Relaxed point defects in Ga2TeSe2 (Cc)

Each is one defect in a periodic cell, named by the atoms that it adds and removes. Nearby atoms may have rearranged, and its site needn't be the most stable one. Unless it was free, the lattice is the bulk crystal's, which may come from another functional.

One Se vacancy (Ga20Se19Te10, charge +2), relaxed in r2SCAN:
49
Lattice="-9.1666 0 6.4001 -8.2435 -6.083 -6.4257 8.2435 -6.083 6.4257" pbc="T T T"
Se -8 -5.085 -3.916
Ga -9.329 -7.089 -3.212
Te -5.716 -4.932 -0.955
Se -5.784 -9.028 -0.794
Se -9.144 -7.082 -0.71
Se -2.106 -7.086 -0.694
Se -2.211 -3.031 -0.738
Ga -3.415 -9.087 -0.106
Ga -3.346 -5.085 0.027
Ga -10.792 -5.585 0.218
Ga -5.979 -2.77 0.32
Te -6.904 -7.038 2.181
Te -3.435 -1.018 2.24
Te -13.864 -7.053 2.283
Se -3.46 -9.134 2.359
Te 0.045 -6.957 2.385
Se -10.321 -9.214 2.534
Se -10.248 -5.218 2.507
Se -3.188 -5.135 2.506
Se 0.105 -3.028 2.461
Ga -1.069 -9.159 2.587
Se -6.727 -3.039 2.57
Ga -7.936 -9.13 3.216
Ga 2.478 -7.152 3.172
Ga -4.567 -7.043 3.181
Ga -11.39 -3.097 3.197
Ga 2.485 -3.124 3.174
Ga -11.526 -7.192 3.271
Ga -4.358 -3.116 3.355
Te -4.46 -11.048 5.229
Te -7.965 -5.039 5.358
Te -0.994 -5.162 5.456
Te 5.959 -5.148 5.488
Se -4.349 -7.04 5.643
Se 2.762 -6.825 5.619
Se -7.934 -9.065 5.69
Se -7.795 -0.918 5.665
Se -4.412 -3.042 5.786
Ga -9.079 -11.127 6.374
Ga -5.556 -9.042 6.412
Ga -5.645 -5.084 6.399
Ga 1.335 -4.978 6.446
Ga -8.998 -2.95 6.394
Ga -2.039 -3.099 6.5
Te -1.993 -7.277 8.373
Se -5.545 -9.19 8.862
Se -5.457 -5.15 8.854
Se 1.515 -5.085 8.902
Ga 0.226 -7.063 9.629

One Se vacancy (Ga20Se19Te10, charge -2), relaxed in r2SCAN:
49
Lattice="-9.1666 0 6.4001 -8.2435 -6.083 -6.4257 8.2435 -6.083 6.4257" pbc="T T T"
Se -7.956 -5.189 -4.065
Ga -9.229 -7.113 -3.264
Te -5.765 -5.085 -0.995
Se -9.037 -6.831 -0.86
Se -5.768 -9.203 -0.751
Se -2.203 -7.057 -0.677
Te -12.157 -4.876 -0.666
Ga -9.594 -4.113 -0.702
Se -2.249 -2.994 -0.715
Ga -3.399 -9.078 0.023
Ga -3.451 -5.033 0.015
Ga -7.297 -3.291 0.156
Te -13.819 -7.128 2.208
Te -6.906 -7.085 2.165
Te -3.355 -1.006 2.197
Te -0.013 -7.229 2.264
Se -3.457 -9.17 2.441
Se -10.303 -9.096 2.443
Se 0.154 -3.109 2.432
Se -3.252 -5.123 2.478
Se -10.174 -5.193 2.626
Se -6.778 -3.093 2.586
Ga -7.916 -9.19 3.185
Ga -4.562 -7.102 3.154
Ga -11.366 -3.232 3.211
Ga 2.518 -3.141 3.214
Ga 2.305 -7.185 3.293
Ga -11.479 -7.048 3.256
Ga -4.405 -3.067 3.254
Ga -1.058 -9.347 3.382
Te 5.95 -5.065 5.404
Te -7.95 -5.141 5.464
Te -1.059 -4.951 5.459
Se -7.814 -9.184 5.646
Se -4.348 -6.969 5.626
Se -7.829 -0.973 5.609
Se -4.413 -2.966 5.718
Se 2.318 -7.256 5.766
Ga -9.108 -11.167 6.366
Ga -5.413 -9.039 6.435
Ga 1.289 -5.151 6.433
Ga -9.025 -3.015 6.372
Ga -1.989 -2.745 6.411
Ga -5.623 -5.025 6.461
Te -2.069 -7.247 8.487
Se -5.544 -9.119 8.896
Se -5.507 -5.213 8.943
Se 1.511 -5.166 8.901
Ga 0.226 -7.157 9.589

One Se vacancy (Ga20Se19Te10, charge +1, atomic moments summing to 0.6 μB), loosely relaxed in r2SCAN:
49
Lattice="-9.1666 0 6.4001 -8.2435 -6.083 -6.4257 8.2435 -6.083 6.4257" pbc="T T T"
Se -8.031 -5.128 -3.914
Ga -9.302 -7.108 -3.321
Te -5.703 -4.803 -0.892
Se -5.767 -8.986 -0.793
Se -9.166 -7.078 -0.788
Se -2.18 -3.074 -0.779
Se -2.096 -7.102 -0.727
Ga -3.39 -9.093 -0.03
Ga -3.337 -5.125 0.017
Ga 0.052 -11.115 0.056
Ga -10.727 -5.513 0.16
Ga -5.708 -2.614 0.409
Te 0.038 -7.125 2.248
Te -6.939 -7.045 2.158
Te -3.486 -1.106 2.2
Te -13.872 -7.027 2.262
Se -3.432 -9.149 2.39
Se 0.107 -3.084 2.428
Se -10.334 -9.22 2.495
Se -10.24 -5.212 2.476
Se -3.217 -5.173 2.507
Se -6.746 -3.029 2.547
Ga -4.584 -7.129 3.12
Ga 2.407 -7.095 3.126
Ga -7.948 -9.139 3.207
Ga -11.532 -7.192 3.238
Ga -11.398 -3.091 3.155
Ga 2.488 -3.096 3.169
Ga -1.086 -9.177 3.422
Ga -4.408 -3.182 3.374
Te -4.476 -11.059 5.25
Te -7.95 -5.058 5.356
Te -0.987 -5.139 5.382
Te 5.963 -5.132 5.479
Se -4.364 -7.06 5.604
Se 2.72 -6.741 5.555
Se -7.936 -9.083 5.679
Se -7.812 -0.907 5.653
Se -4.432 -3.044 5.79
Ga -5.571 -9.035 6.421
Ga -5.633 -5.107 6.4
Ga 1.316 -4.923 6.421
Ga -8.972 -2.955 6.361
Ga -2.046 -3.096 6.459
Te -1.979 -7.272 8.352
Se -5.443 -5.126 8.846
Se -5.554 -9.155 8.868
Se 1.503 -5.08 8.875
Ga 0.23 -7.06 9.627

One Se vacancy (Ga20Se19Te10, charge -1, atomic moments summing to 0.6 μB), loosely relaxed in r2SCAN:
49
Lattice="-9.1666 0 6.4001 -8.2435 -6.083 -6.4257 8.2435 -6.083 6.4257" pbc="T T T"
Se -7.975 -5.173 -4.054
Ga -9.227 -7.121 -3.26
Te -5.773 -5.12 -0.992
Se -9.038 -6.848 -0.855
Se -5.776 -9.201 -0.76
Se -2.195 -7.068 -0.654
Te -12.089 -4.87 -0.666
Ga -9.547 -4.122 -0.691
Se -2.269 -2.984 -0.696
Ga -3.409 -9.094 0.01
Ga -3.444 -5.039 0.016
Ga -7.234 -3.273 0.144
Te -6.905 -7.057 2.172
Te -3.37 -0.979 2.232
Te -0.019 -7.201 2.286
Te -13.811 -7.089 2.264
Se -3.468 -9.172 2.439
Se -10.296 -9.097 2.445
Se 0.155 -3.105 2.429
Se -3.248 -5.113 2.477
Se -10.214 -5.174 2.598
Se -6.79 -3.1 2.59
Ga -7.907 -9.181 3.17
Ga -4.556 -7.092 3.151
Ga -11.367 -3.203 3.232
Ga 2.521 -3.139 3.205
Ga -1.075 -9.336 3.339
Ga 2.334 -7.183 3.267
Ga -11.451 -7.058 3.282
Ga -4.415 -3.064 3.254
Te 5.948 -5.077 5.394
Te -7.998 -5.195 5.511
Te -1.068 -4.963 5.456
Se -7.803 -9.2 5.64
Se -4.342 -6.981 5.623
Se -7.829 -0.988 5.614
Se 2.329 -7.253 5.745
Se -4.451 -2.96 5.723
Ga -9.112 -11.178 6.362
Ga -5.415 -9.042 6.432
Ga 1.281 -5.148 6.424
Ga -5.628 -5.036 6.437
Ga -9.041 -3.019 6.368
Ga -2.01 -2.762 6.409
Te -2.064 -7.247 8.465
Se -5.541 -9.141 8.899
Se -5.494 -5.202 8.917
Se 1.507 -5.162 8.889
Ga 0.222 -7.149 9.59

One Te vacancy (Ga20Se20Te9, charge -2), relaxed in r2SCAN:
49
Lattice="-9.1666 0 6.4001 -8.2435 -6.083 -6.4257 8.2435 -6.083 6.4257" pbc="T T T"
Se -7.983 -5.17 -3.943
Ga -9.229 -7.124 -3.257
Te -12.621 -5.084 -1.042
Te -5.758 -5.056 -0.923
Se -5.739 -9.142 -0.776
Se -9.08 -7.067 -0.773
Se -2.124 -7.074 -0.687
Se -2.211 -3.096 -0.744
Ga -3.395 -9.082 0.044
Ga -3.409 -5.102 0.026
Ga -10.29 -5.024 -0.021
Ga -6.801 -2.923 0.041
Ga 0.055 -11.218 0.082
Te -6.945 -7.074 2.224
Te -3.324 -1.042 2.155
Te -13.844 -6.975 2.283
Se -3.427 -9.126 2.442
Se -10.316 -9.126 2.475
Se -10.181 -5.152 2.476
Se -3.237 -5.172 2.495
Se 0.18 -3.141 2.481
Se -6.793 -3.041 2.508
Ga -0.686 -8.708 2.962
Ga 1.861 -7.007 2.959
Ga -11.489 -7.09 3.237
Ga -4.582 -7.146 3.176
Ga -11.458 -3.157 3.17
Ga -4.398 -3.095 3.207
Ga 2.597 -3.101 3.158
Ga -7.943 -9.162 3.281
Te 5.974 -5.066 5.446
Te -7.937 -5.164 5.497
Te -0.996 -5.139 5.509
Se -0.857 -9.142 5.661
Se -4.361 -7.053 5.65
Se 2.58 -7.026 5.66
Se -4.405 -3.017 5.672
Se -7.817 -1.007 5.687
Se -7.888 -9.173 5.767
Ga -9.002 -3.049 6.419
Ga -2.027 -2.986 6.416
Ga -5.463 -9.13 6.48
Ga -5.581 -5.057 6.469
Ga 1.372 -5.106 6.464
Te -2.144 -7.108 8.689
Se -5.55 -9.129 8.89
Se -5.354 -5.055 8.867
Se 1.489 -5.117 8.954
Ga 0.212 -7.117 9.651

One Te vacancy (Ga20Se20Te9, charge -1, atomic moments summing to 0.7 μB), relaxed in r2SCAN:
49
Lattice="-9.1666 0 6.4001 -8.2435 -6.083 -6.4257 8.2435 -6.083 6.4257" pbc="T T T"
Se -7.958 -5.139 -3.968
Ga -9.257 -7.082 -3.253
Te -12.663 -5.069 -1.068
Te -5.764 -5.072 -0.947
Se -9.09 -7.043 -0.773
Se -5.705 -9.136 -0.733
Se -2.11 -7.04 -0.713
Se -2.238 -3.053 -0.74
Ga -3.32 -9.066 0.038
Ga -3.415 -5.08 0.013
Ga -10.336 -5.025 -0.048
Ga -6.803 -2.96 0.059
Te -13.828 -7.085 2.247
Te -6.857 -7.102 2.221
Te -3.367 -0.992 2.193
Se -10.199 -5.123 2.44
Se -10.303 -9.115 2.459
Se -3.142 -9.002 2.464
Se -3.227 -5.122 2.483
Se 0.139 -3.094 2.486
Se -6.796 -3.046 2.513
Ga -0.522 -8.803 3.106
Ga 1.889 -7.247 3.116
Ga -11.479 -7.08 3.221
Ga -4.496 -7.12 3.199
Ga -11.455 -3.121 3.181
Ga -4.406 -3.077 3.231
Ga 2.546 -3.145 3.206
Ga -7.929 -9.169 3.258
Te -7.976 -5.135 5.427
Te 5.971 -5.071 5.424
Te -0.996 -5.118 5.487
Se 2.56 -7.045 5.638
Se -7.912 -9.136 5.74
Se -0.878 -9.099 5.672
Se -4.345 -7.049 5.675
Se -4.437 -3.04 5.704
Se -7.821 -0.995 5.685
Ga -9.108 -11.191 6.439
Ga -5.498 -9.111 6.442
Ga -5.642 -5.095 6.447
Ga -9.024 -3.034 6.415
Ga -2.045 -2.973 6.407
Ga 1.359 -5.084 6.459
Te -2.138 -7.085 8.672
Se -5.57 -9.176 8.87
Se -5.618 -5.235 8.882
Se 1.505 -5.125 8.939
Ga 0.214 -7.116 9.651

One Ga vacancy (Ga19Se20Te10, charge -3), relaxed in r2SCAN:
49
Lattice="-9.1666 0 6.4001 -8.2435 -6.083 -6.4257 8.2435 -6.083 6.4257" pbc="T T T"
Se -7.995 -5.139 -3.931
Ga -9.194 -7.062 -3.275
Te -5.711 -5.069 -0.964
Te -12.67 -5.076 -0.946
Se -5.747 -9.131 -0.76
Se -9.119 -7.059 -0.774
Se -2.109 -7.063 -0.707
Se -2.203 -3.043 -0.727
Ga -3.382 -5.088 0.02
Ga -10.261 -4.946 -0.019
Ga -6.871 -2.968 -0.042
Ga -3.379 -9.064 0.111
Ga 0.032 -11.186 0.152
Te -13.85 -7.067 2.22
Te -6.971 -7.049 2.231
Te -3.343 -0.991 2.226
Se -6.798 -3.01 2.443
Se -10.302 -9.136 2.462
Se -3.351 -9.053 2.465
Te -0.005 -7.266 2.479
Se -10.239 -5.14 2.491
Se -3.273 -5.128 2.491
Se 0.14 -3.121 2.461
Ga -4.587 -7.158 3.122
Ga -11.512 -7.115 3.23
Ga 2.309 -7.012 3.208
Ga -11.417 -3.102 3.194
Ga -4.422 -3.074 3.193
Ga 2.515 -3.105 3.199
Ga -7.937 -9.168 3.261
Te -7.946 -5.097 5.393
Te -0.982 -5.145 5.375
Se -0.84 -9.175 5.51
Te 5.971 -5.032 5.459
Se -4.373 -7.051 5.628
Se -7.829 -0.959 5.645
Se -7.93 -9.133 5.736
Se 2.687 -7.038 5.707
Se -4.408 -3.056 5.668
Ga -5.532 -9.078 6.442
Ga -5.621 -5.083 6.405
Ga 1.355 -5.109 6.4
Ga -8.98 -3.005 6.404
Ga -1.993 -3.021 6.396
Te -2.11 -7.085 8.627
Se -5.546 -9.057 8.903
Se -5.412 -5.098 8.863
Se 1.507 -5.111 8.887
Ga 0.23 -7.095 9.619

One Ga vacancy (Ga19Se20Te10, charge -2, atomic moments summing to 0.6 μB), relaxed in r2SCAN:
49
Lattice="-9.1666 0 6.4001 -8.2435 -6.083 -6.4257 8.2435 -6.083 6.4257" pbc="T T T"
Se -8.007 -5.083 -3.945
Ga -9.211 -7.007 -3.278
Te -12.686 -5.087 -0.959
Te -5.754 -5.085 -0.992
Se -2.174 -7.064 -0.766
Se -9.123 -7.038 -0.78
Se -5.739 -9.146 -0.73
Se -2.225 -3.059 -0.719
Ga -3.432 -5.095 0.008
Ga -10.292 -4.953 -0.044
Ga -6.919 -3.036 0.002
Ga 0.03 -11.227 0.135
Ga -3.363 -9.097 0.121
Te 0.176 -7.014 2.093
Te -13.866 -7.057 2.215
Te -3.361 -0.977 2.216
Te -6.94 -7.059 2.254
Se -10.317 -9.133 2.44
Se -3.16 -8.963 2.467
Se -10.216 -5.122 2.46
Se -3.284 -5.116 2.473
Se -6.812 -3.065 2.499
Se 0.121 -3.082 2.516
Ga -4.548 -7.173 3.124
Ga -7.929 -9.196 3.217
Ga -11.511 -7.091 3.182
Ga 2.423 -7.01 3.189
Ga -11.405 -3.1 3.199
Ga -4.425 -3.069 3.183
Ga 2.519 -3.093 3.23
Te 5.97 -5.055 5.438
Te -1.02 -5.123 5.454
Se -0.888 -9.132 5.591
Se -4.353 -7.062 5.642
Te -8.006 -5.234 5.643
Se -7.927 -9.202 5.676
Se 2.591 -7.077 5.68
Se -4.444 -3.046 5.664
Se -7.822 -1.026 5.666
Ga -5.542 -9.083 6.418
Ga -5.566 -5.096 6.447
Ga 1.337 -5.107 6.418
Ga -2.033 -2.975 6.394
Ga -9.026 -3.014 6.456
Te -2.116 -7.068 8.658
Se -5.539 -9.079 8.892
Se -5.341 -5.072 8.905
Se 1.521 -5.145 8.892
Ga 0.23 -7.126 9.634

One interstitial Se atom (Ga20Se21Te10, charge -2), loosely relaxed in r2SCAN:
51
Lattice="-9.1666 0 6.4001 -8.2435 -6.083 -6.4257 8.2435 -6.083 6.4257" pbc="T T T"
Se -8.168 -5.129 -3.867
Te -5.236 -6.714 -3.678
Ga -9.366 -7.191 -3.086
Se -2.215 -7.053 -0.955
Te -12.648 -5.162 -1.023
Te -5.871 -5.013 -0.954
Se -2.254 -3.007 -0.768
Se -5.712 -9.131 -0.739
Se -8.887 -6.955 -0.689
Ga -3.439 -5.106 -0.176
Ga -3.329 -9.045 -0.054
Ga -6.886 -2.867 -0.059
Ga -10.318 -5.09 -0.005
Ga 0.091 -11.188 0.09
Ga -9.954 -8.936 0.517
Se -12.148 -8.208 0.929
Te 0.08 -7.077 2.21
Se -3.177 -5.117 2.239
Te -3.422 -1.043 2.249
Se -3.351 -9.076 2.423
Te -6.772 -7.088 2.36
Se -10.267 -5.071 2.449
Se -7.014 -3.024 2.361
Se 0.023 -3.132 2.507
Se -9.775 -9.245 2.873
Ga -4.635 -3.203 2.879
Ga -11.743 -7.065 2.953
Ga -1.019 -9.145 3.222
Ga -4.41 -7.015 3.208
Ga 2.445 -7.01 3.167
Ga -11.312 -2.983 3.173
Ga 2.426 -3.039 3.186
Ga -7.531 -9.286 3.408
Se -4.338 -3.709 5.115
Te -8.196 -5.162 5.408
Te 5.99 -5.096 5.484
Te -1.007 -4.91 5.561
Se -1.032 -9.04 5.673
Se -4.364 -7.118 5.717
Se 2.625 -6.984 5.652
Se -7.739 -9.207 5.85
Se -7.771 -0.996 5.763
Ga -5.801 -5.182 6.242
Ga -9.062 -3.003 6.443
Ga -5.388 -9.187 6.487
Ga 1.347 -5.053 6.483
Te -2.09 -6.906 8.68
Se -5.487 -5.039 8.743
Se -5.457 -9.056 8.938
Se 1.764 -5.241 8.927
Ga 0.252 -7.033 9.695

One interstitial Se atom (Ga20Se21Te10, charge -1, atomic moments summing to 0.6 μB), loosely relaxed in r2SCAN:
51
Lattice="-9.1666 0 6.4001 -8.2435 -6.083 -6.4257 8.2435 -6.083 6.4257" pbc="T T T"
Se -8.12 -5.148 -3.908
Te -5.037 -6.678 -3.634
Ga -9.364 -7.164 -3.127
Te -12.684 -5.113 -1.029
Se -2.141 -7.079 -0.872
Te -5.855 -5.079 -0.892
Se -2.269 -3.022 -0.752
Se -5.71 -9.148 -0.698
Se -8.97 -6.958 -0.703
Ga -3.401 -5.132 -0.148
Ga -6.897 -2.887 -0.072
Ga -3.311 -9.07 -0.031
Ga -10.351 -5.044 -0.031
Se -12.366 -8.131 0.891
Te 0.101 -7.067 2.206
Te -3.42 -1.014 2.218
Te -6.795 -7.089 2.337
Se -3.184 -5.128 2.276
Se -3.332 -9.108 2.439
Se -10.211 -5.084 2.419
Se -6.983 -3.051 2.361
Se 0.057 -3.103 2.513
Se -9.899 -9.219 2.787
Ga -4.599 -3.176 2.883
Ga -11.495 -7.168 3.013
Ga -0.981 -9.147 3.208
Ga -4.429 -7.053 3.208
Ga 2.461 -6.984 3.173
Ga -11.331 -3.032 3.191
Ga 2.431 -3.007 3.249
Ga -7.616 -9.247 3.403
Se -4.26 -3.707 5.148
Te -8.135 -5.126 5.391
Te 5.974 -5.115 5.462
Te -1.028 -4.93 5.543
Se -1.03 -9.015 5.657
Se -4.372 -7.114 5.712
Se 2.619 -6.999 5.657
Se -7.771 -1.011 5.745
Se -7.813 -9.189 5.833
Ga -5.772 -5.173 6.291
Ga -9.064 -3.004 6.44
Ga -9.09 -11.21 6.451
Ga -5.449 -9.158 6.482
Ga 1.32 -5.071 6.495
Ga -1.842 -2.83 6.825
Te -2.078 -6.975 8.675
Se -5.474 -4.982 8.776
Se -5.475 -9.051 8.941
Se 1.704 -5.201 8.95
Ga 0.263 -7.058 9.684

One interstitial Te atom (Ga20Se20Te11, charge -2), loosely relaxed in r2SCAN:
51
Lattice="-9.1666 0 6.4001 -8.2435 -6.083 -6.4257 8.2435 -6.083 6.4257" pbc="T T T"
Se -8.047 -5.061 -3.947
Ga -9.223 -7.114 -3.097
Te -5.855 -5.106 -1.103
Te -12.63 -4.963 -0.96
Se -2.435 -3.16 -0.82
Se -5.577 -9.05 -0.654
Se -9.171 -6.957 -0.618
Se -2.134 -7.049 -0.608
Ga -3.559 -5.151 -0.015
Ga -6.752 -2.959 -0.038
Ga -3.249 -9.13 0.12
Ga -10.35 -4.931 0.116
Te 0.9 -1.868 0.77
Te -6.799 -7.031 2.132
Te -13.666 -7.056 2.207
Te 0.014 -7.002 2.3
Te -3.296 -1.013 2.256
Se -3.224 -5.105 2.445
Se -6.737 -3.132 2.384
Se -10.229 -9.05 2.535
Se -3.309 -9.118 2.564
Se -10.224 -5.001 2.556
Ga -7.77 -9.176 3.125
Se 0.189 -3.189 3.072
Ga -11.681 -3.053 3.143
Ga -4.513 -7.059 3.21
Ga 2.386 -7.005 3.208
Ga -4.422 -3.085 3.209
Ga -0.924 -9.134 3.323
Ga -11.396 -7.045 3.323
Ga 2.625 -3.01 3.358
Ga -8.509 -1.816 3.604
Se -7.405 -0.262 5.127
Ga -9.148 -3.396 5.293
Te 6.024 -5.103 5.469
Se -7.922 -8.936 5.615
Te -7.988 -5.618 5.57
Te -1.117 -5.062 5.612
Se -4.307 -6.978 5.678
Se 2.599 -6.96 5.66
Se -4.533 -2.975 5.676
Se -0.909 -9.007 5.788
Ga -9.003 -11.064 6.321
Ga -5.575 -8.97 6.359
Ga -5.681 -5.029 6.409
Ga 1.327 -4.933 6.464
Ga -2.135 -2.909 6.517
Te -2.248 -7.069 8.653
Se -5.765 -9.11 8.803
Se 1.501 -5.106 8.806
Se -5.445 -5.071 8.884

One interstitial Te atom (Ga20Se20Te11, charge -3, atomic moments summing to 0.6 μB), loosely relaxed in r2SCAN:
51
Lattice="-9.1666 0 6.4001 -8.2435 -6.083 -6.4257 8.2435 -6.083 6.4257" pbc="T T T"
Se -8.106 -5.067 -3.896
Ga -9.207 -7.118 -3.046
Te -5.848 -5.105 -1.182
Te -12.634 -4.972 -0.947
Se -2.444 -3.155 -0.813
Se -5.576 -9.041 -0.664
Se -2.151 -7.057 -0.595
Se -9.208 -6.992 -0.552
Ga -6.769 -2.989 -0.057
Ga -3.586 -5.149 -0.013
Ga -3.245 -9.169 0.121
Ga -10.36 -4.955 0.136
Te 0.903 -1.816 0.752
Te -6.763 -6.966 2.066
Te -13.652 -7.084 2.191
Te 0.008 -7.019 2.322
Te -3.286 -1.022 2.272
Se -3.216 -5.097 2.445
Se -6.723 -3.164 2.364
Se -10.203 -9.076 2.597
Se -3.301 -9.107 2.574
Se -10.234 -5.011 2.577
Se 0.206 -3.204 3.044
Ga -7.716 -9.119 3.066
Ga -4.507 -7.049 3.205
Ga 2.387 -7.015 3.212
Ga -4.419 -3.085 3.214
Ga -11.676 -3.047 3.151
Ga -11.396 -7.066 3.342
Ga -0.923 -9.146 3.381
Ga 2.627 -3.033 3.352
Ga -8.497 -1.852 3.599
Se -7.426 -0.253 5.068
Ga -9.162 -3.371 5.322
Te 6.007 -5.131 5.449
Se -7.855 -8.882 5.518
Te -8.023 -5.607 5.577
Te -1.118 -5.055 5.614
Se -4.304 -6.959 5.675
Se 2.59 -6.967 5.662
Se -4.556 -2.98 5.676
Se -0.947 -9 5.841
Ga -8.983 -10.997 6.317
Ga -5.558 -8.955 6.34
Ga -5.709 -5.029 6.4
Ga 1.329 -4.923 6.449
Ga -2.167 -2.927 6.576
Te -2.233 -7.077 8.65
Se -5.758 -9.114 8.785
Se 1.537 -5.071 8.786
Se -5.441 -5.085 8.879

One interstitial Ga atom (Ga21Se20Te10, charge +3), relaxed in r2SCAN:
51
Lattice="-9.1666 0 6.4001 -8.2435 -6.083 -6.4257 8.2435 -6.083 6.4257" pbc="T T T"
Se -7.993 -5.137 -3.906
Ga -9.307 -7.111 -3.229
Te -12.666 -5.071 -1.132
Te -5.796 -5.155 -0.888
Se -9.034 -7.068 -0.759
Se -5.75 -9.142 -0.719
Se -2.16 -7.079 -0.69
Se -2.247 -3.061 -0.707
Ga -3.352 -9.135 0.019
Ga -13.799 -7.166 -0.018
Ga -10.285 -5.131 0.021
Ga -3.434 -5.088 0.049
Ga -6.847 -3.002 -0.032
Ga 0.025 -11.091 0.091
Te -6.898 -7.1 2.207
Te 0.074 -7.076 2.236
Te -3.399 -0.953 2.189
Se -6.871 -3.106 2.436
Se -10.338 -9.193 2.497
Se -3.352 -9.13 2.494
Se -10.208 -5.142 2.466
Se -3.248 -5.119 2.527
Se 0.094 -3.111 2.505
Te -13.923 -7.026 2.561
Ga -4.482 -3.072 3.068
Ga -7.923 -9.194 3.226
Ga -0.972 -9.173 3.224
Ga -4.56 -7.099 3.212
Ga 2.402 -7.147 3.24
Ga -11.416 -3.107 3.222
Ga -11.38 -7.13 3.265
Ga 2.429 -3.269 3.271
Te -7.979 -5.162 5.32
Te -1.039 -5.126 5.431
Te 5.973 -5.137 5.439
Se -4.401 -3.133 5.643
Se -7.915 -1.02 5.619
Se -7.936 -9.122 5.702
Se -1.011 -9.129 5.696
Se -4.341 -7.099 5.7
Se 2.625 -7.079 5.695
Ga 1.314 -5.115 6.412
Ga -5.599 -9.07 6.486
Ga -5.735 -5.22 6.47
Ga -9.069 -3.178 6.459
Ga -1.928 -2.987 6.479
Te -2.148 -7.074 8.666
Se -5.564 -9.201 8.928
Se -5.423 -5.174 8.896
Se 1.521 -5.138 8.88
Ga 0.245 -7.12 9.485

One interstitial Ga atom (Ga21Se20Te10, charge +1), loosely relaxed in r2SCAN:
51
Lattice="-9.1666 0 6.4001 -8.2435 -6.083 -6.4257 8.2435 -6.083 6.4257" pbc="T T T"
Se -7.946 -5.089 -3.912
Ga -9.221 -7.081 -3.202
Te -13.029 -5.16 -1.043
Se -5.72 -8.91 -0.792
Te -5.959 -4.714 -0.794
Se -2.257 -2.987 -0.767
Se -9.185 -7.157 -0.709
Se -2.178 -6.913 -0.713
Ga -10.72 -5.336 -0.068
Ga -3.346 -8.946 -0.039
Ga -3.552 -4.964 0.011
Ga 0.094 -11.066 0.076
Ga -6.582 -2.432 0.285
Te -13.812 -7.02 2.219
Te -6.878 -7 2.196
Te -3.319 -0.959 2.266
Se -3.448 -9.102 2.396
Te 0.103 -7.101 2.351
Se -10.223 -5.168 2.359
Se -3.194 -5.1 2.478
Se 0.17 -3.043 2.498
Se -10.273 -9.177 2.551
Se -6.638 -2.975 2.683
Ga -1.1 -9.233 3.112
Ga -7.885 -9.095 3.242
Ga -11.492 -7.11 3.227
Ga -4.538 -7.036 3.195
Ga -11.414 -3.204 3.186
Ga 2.566 -3.06 3.174
Ga 2.487 -7.095 3.286
Ga -4.276 -3.055 3.342
Te -0.833 -5.15 5.335
Te -8.012 -5.07 5.395
Se -1.172 -9.588 5.478
Te 6.005 -4.99 5.516
Se -7.945 -9.01 5.714
Se -4.334 -7.043 5.667
Se 3.038 -6.758 5.672
Se -4.368 -3.087 5.779
Se -7.843 -0.927 5.816
Ga -5.565 -9.058 6.41
Ga -5.669 -5.093 6.391
Ga 1.567 -4.935 6.377
Ga -9.054 -2.993 6.426
Ga -2.03 -3.122 6.528
Ga -0.582 -7.495 6.644
Te -2.019 -7.06 8.797
Se -5.451 -5.119 8.842
Se -5.524 -9.13 8.884
Se 1.532 -5.054 8.867
Ga 0.417 -7.056 9.812

One interstitial Ga atom (Ga21Se20Te10, charge +2, atomic moments summing to 0.6 μB), loosely relaxed in r2SCAN:
51
Lattice="-9.1666 0 6.4001 -8.2435 -6.083 -6.4257 8.2435 -6.083 6.4257" pbc="T T T"
Se -8 -5.14 -3.911
Ga -9.307 -7.116 -3.223
Te -5.828 -5.142 -0.89
Se -9.074 -7.066 -0.754
Se -5.768 -9.16 -0.724
Se -2.124 -7.069 -0.689
Se -2.284 -3.067 -0.719
Ga -3.362 -9.1 0.001
Ga -13.734 -7.137 -0.038
Ga -10.308 -5.089 0.005
Ga -3.452 -5.109 0.023
Ga -6.832 -2.988 0.009
Ga -0.003 -11.104 0.08
Te -6.897 -7.108 2.213
Te 0.085 -7.089 2.232
Te -3.412 -0.987 2.222
Se -10.334 -9.185 2.478
Se -3.347 -9.125 2.472
Se -10.225 -5.152 2.452
Se -3.237 -5.141 2.495
Se -6.861 -3.085 2.481
Se 0.086 -3.111 2.5
Te -13.947 -7.006 2.608
Ga -4.467 -3.117 3.118
Ga -7.929 -9.204 3.224
Ga -0.971 -9.179 3.228
Ga -4.554 -7.106 3.21
Ga 2.415 -7.145 3.237
Ga -11.413 -3.11 3.212
Ga -11.417 -7.137 3.266
Ga 2.439 -3.248 3.259
Te -4.387 -11.016 5.258
Te -1.002 -5.152 5.433
Te -7.99 -5.141 5.361
Te 5.943 -5.112 5.438
Se -4.356 -3.247 5.643
Se -7.931 -9.145 5.698
Se -0.983 -9.109 5.696
Se -4.33 -7.1 5.687
Se 2.656 -7.085 5.692
Se -7.973 -1.004 5.658
Ga -5.702 -5.225 6.439
Ga 1.336 -5.136 6.43
Ga -9.099 -3.139 6.449
Ga -5.577 -9.051 6.468
Ga -1.931 -3.028 6.456
Te -2.138 -7.091 8.632
Se -5.559 -9.198 8.916
Se -5.434 -5.172 8.888
Se 1.515 -5.155 8.907
Ga 0.224 -7.119 9.554
